Relaxed structures: R-3m Bi3Se4(0001) on Fm-3m CaF2(111)

7 cells of Bi3Se4(0001) on 9 of CaF2(111), with [5-4-10] along [10-1]; the film is strained by +0.6% and +0.6% in the plane and −0.8% along its normal. The learned potential PET-MAD placed the film on the substrate, for up to three pairs of terminations. DFT then relaxed up to 6 Å on each side of the interface, with the rest of the substrate held and the rest of the film rigid, and the same atoms of each slab alone.

The interface (21 Bi, 54 Ca, 108 F and 28 Se atoms), relaxed in r2SCAN+rVV10:
211
Lattice="11.5121 0 0 -5.7561 9.9698 0 0 0 43.2" pbc="T T F"
F 0.004 0.002 6.613
F 3.842 0.002 6.613
F 7.679 0.002 6.613
F -1.914 3.325 6.613
F 1.923 3.325 6.613
F 5.76 3.325 6.613
F -3.833 6.649 6.613
F 0.004 6.649 6.613
F 3.842 6.649 6.613
Ca 1.921 1.106 7.422
Ca 5.758 1.106 7.422
Ca 9.595 1.106 7.422
Ca 0.002 4.429 7.422
Ca 3.839 4.429 7.422
Ca 7.677 4.429 7.422
Ca -1.917 7.752 7.422
Ca 1.921 7.752 7.422
Ca 5.758 7.752 7.422
F 0.004 2.216 8.213
F 3.842 2.216 8.213
F 7.679 2.216 8.213
F -1.914 5.539 8.213
F 1.923 5.539 8.213
F 5.761 5.539 8.213
F -3.833 8.862 8.213
F 0.004 8.862 8.213
F 3.842 8.862 8.213
F 1.919 1.107 9.755
F 5.756 1.107 9.755
F 9.594 1.107 9.755
F 0 4.431 9.755
F 3.838 4.431 9.755
F 7.675 4.431 9.755
F -1.918 7.754 9.755
F 1.919 7.754 9.755
F 5.757 7.754 9.755
Ca -0.004 2.215 10.539
Ca 3.834 2.215 10.539
Ca 7.671 2.215 10.539
Ca -1.922 5.538 10.539
Ca 1.915 5.538 10.539
Ca 5.752 5.538 10.539
Ca -3.841 8.861 10.539
Ca -0.004 8.861 10.539
Ca 3.834 8.861 10.539
F -1.919 3.322 11.327
F 1.919 3.322 11.327
F 5.756 3.322 11.327
F -3.837 6.645 11.327
F 0 6.645 11.327
F 3.837 6.645 11.327
F -5.756 9.968 11.327
F -1.919 9.968 11.327
F 1.919 9.968 11.327
F 0 2.216 12.899
F 3.837 2.216 12.899
F 7.675 2.216 12.899
F -1.919 5.539 12.899
F 1.919 5.539 12.899
F 5.756 5.539 12.899
F -3.837 8.862 12.899
F 0 8.862 12.899
F 3.837 8.862 12.899
Ca 0 0 13.682
Ca 3.837 0 13.682
Ca 7.675 0 13.682
Ca -1.919 3.323 13.682
Ca 1.919 3.323 13.682
Ca 5.756 3.323 13.682
Ca -3.837 6.646 13.682
Ca 0 6.646 13.682
Ca 3.837 6.646 13.682
F 1.919 1.108 14.465
F 5.756 1.108 14.465
F 9.593 1.108 14.465
F 0 4.431 14.465
F 3.837 4.431 14.465
F 7.675 4.431 14.465
F -1.919 7.754 14.465
F 1.919 7.754 14.465
F 5.756 7.754 14.465
F 0 0 16.032
F 3.837 0 16.032
F 7.675 0 16.032
F -1.919 3.323 16.032
F 1.919 3.323 16.032
F 5.756 3.323 16.032
F -3.837 6.646 16.032
F 0 6.646 16.032
F 3.837 6.646 16.032
Ca 1.919 1.108 16.815
Ca 5.756 1.108 16.815
Ca 9.593 1.108 16.815
Ca 0 4.431 16.815
Ca 3.837 4.431 16.815
Ca 7.675 4.431 16.815
Ca -1.919 7.754 16.815
Ca 1.919 7.754 16.815
Ca 5.756 7.754 16.815
F 0 2.216 17.598
F 3.837 2.216 17.598
F 7.675 2.216 17.598
F -1.919 5.539 17.598
F 1.919 5.539 17.598
F 5.756 5.539 17.598
F -3.837 8.862 17.598
F 0 8.862 17.598
F 3.837 8.862 17.598
F 1.919 1.105 19.166
F 5.755 1.109 19.164
F 9.591 1.109 19.165
F 0.002 4.433 19.165
F 3.84 4.432 19.163
F 7.673 4.433 19.162
F -1.919 7.752 19.164
F 1.92 7.754 19.164
F 5.755 7.751 19.163
Ca 0 2.216 19.934
Ca 3.843 2.215 19.941
Ca 7.67 2.221 19.942
Ca -1.921 5.543 19.941
Ca 1.925 5.54 19.941
Ca -3.84 8.854 19.94
Ca 0 8.862 19.936
Ca 3.834 8.858 19.939
Ca 5.756 5.538 19.952
F 7.669 0.006 20.729
F -1.924 3.332 20.724
F 1.929 3.324 20.723
F 5.753 3.33 20.739
F 0.006 6.648 20.73
F 3.845 6.645 20.738
F 7.67 6.639 20.738
F -1.921 9.963 20.729
F 5.751 9.962 20.721
F 0 2.219 22.251
F 3.856 2.201 22.275
F 7.658 2.231 22.275
F 1.939 5.547 22.273
F 5.756 5.537 22.304
F -1.916 5.559 22.277
F -3.843 8.836 22.271
F -0.001 8.861 22.269
F 3.815 8.854 22.272
Ca 7.665 0.005 23.049
Ca -1.912 3.345 23.036
Ca 1.934 3.309 23.033
Ca -1.917 9.957 23.048
Ca 5.735 9.964 23.028
Ca 5.766 3.32 23.085
Ca 3.828 6.639 23.081
Ca -3.842 6.654 23.084
Ca 0.008 6.654 23.051
F 1.894 1.071 23.772
F 9.58 1.148 23.784
F 0.046 4.429 23.79
F 5.754 1.092 23.88
F 3.841 4.391 23.865
F 7.706 4.452 23.875
F -1.911 7.757 23.88
F 1.908 7.766 23.88
F 5.714 7.771 23.863
Se 6.466 3.111 26.642
Se 3.196 5.988 26.642
Se -4.167 7.372 26.643
Se -0.093 8.812 26.611
Se 9.809 0.214 26.671
Se 2.401 1.749 26.678
Se -0.971 4.535 26.669
Bi 7.286 0.702 27.987
Bi -0.097 2.136 28.026
Bi 4.015 3.581 28.02
Bi 8.112 4.981 28.017
Bi 0.712 6.423 27.991
Bi 4.842 7.83 28.01
Bi -2.548 9.247 27.996
Se 4.864 1.217 29.964
Se 8.966 2.633 29.976
Se 1.552 4.077 29.973
Se 5.678 5.492 30.01
Se -1.727 6.928 29.963
Se 2.382 8.336 29.959
Se -5.007 9.77 29.974
Bi 9.786 0.247 31.572
Bi 2.385 1.671 31.572
Bi 6.496 3.095 31.572
Bi -0.904 4.519 31.572
Bi 3.207 5.944 31.572
Bi -4.193 7.368 31.572
Bi -0.082 8.792 31.572
Se 7.316 0.722 33.189
Se -0.084 2.146 33.189
Se 4.027 3.57 33.189
Se 8.139 4.994 33.189
Se 0.738 6.418 33.189
Se 4.849 7.843 33.189
Se -2.551 9.267 33.189
Bi 4.854 1.19 35.16
Bi 8.965 2.614 35.16
Bi 1.565 4.039 35.16
Bi 5.676 5.463 35.16
Bi -1.725 6.887 35.16
Bi 2.387 8.312 35.16
Bi -5.014 9.736 35.16
Se 9.784 0.242 36.535
Se 2.383 1.666 36.535
Se 6.494 3.09 36.535
Se -0.906 4.515 36.535
Se 3.205 5.939 36.535
Se -4.195 7.363 36.535
Se -0.084 8.787 36.535

The strained slab of R-3m Bi3Se4(0001) alone (21 Bi and 28 Se atoms), relaxed in r2SCAN+rVV10:
49
Lattice="11.5121 0 0 -5.7561 9.9698 0 0 0 23.04" pbc="T T F"
Se 9.767 0.269 6.589
Se 2.367 1.694 6.588
Se 6.479 3.118 6.589
Se -0.922 4.542 6.589
Se 3.189 5.967 6.589
Se -4.212 7.391 6.589
Se -0.1 8.815 6.59
Bi 7.292 0.723 7.946
Bi -0.109 2.147 7.946
Bi 4.002 3.571 7.945
Bi 8.114 4.995 7.946
Bi 0.713 6.419 7.946
Bi 4.825 7.844 7.946
Bi -2.576 9.268 7.946
Se 4.838 1.221 9.911
Se 8.949 2.645 9.911
Se 1.548 4.069 9.911
Se 5.66 5.494 9.911
Se -1.74 6.918 9.911
Se 2.371 8.342 9.911
Se -5.03 9.767 9.911
Bi 9.769 0.256 11.518
Bi 2.368 1.68 11.518
Bi 6.48 3.104 11.518
Bi -0.921 4.529 11.518
Bi 3.191 5.953 11.518
Bi -4.21 7.377 11.518
Bi -0.099 8.801 11.518
Se 7.3 0.731 13.135
Se -0.101 2.155 13.135
Se 4.011 3.579 13.135
Se 8.122 5.003 13.135
Se 0.721 6.428 13.135
Se 4.833 7.852 13.135
Se -2.568 9.276 13.135
Bi 4.837 1.2 15.105
Bi 8.948 2.624 15.105
Bi 1.548 4.048 15.105
Bi 5.659 5.472 15.105
Bi -1.741 6.897 15.105
Bi 2.37 8.321 15.105
Bi -5.03 9.745 15.105
Se 9.767 0.251 16.481
Se 2.366 1.675 16.481
Se 6.478 3.1 16.481
Se -0.923 4.524 16.481
Se 3.188 5.948 16.481
Se -4.212 7.372 16.481
Se -0.101 8.797 16.481
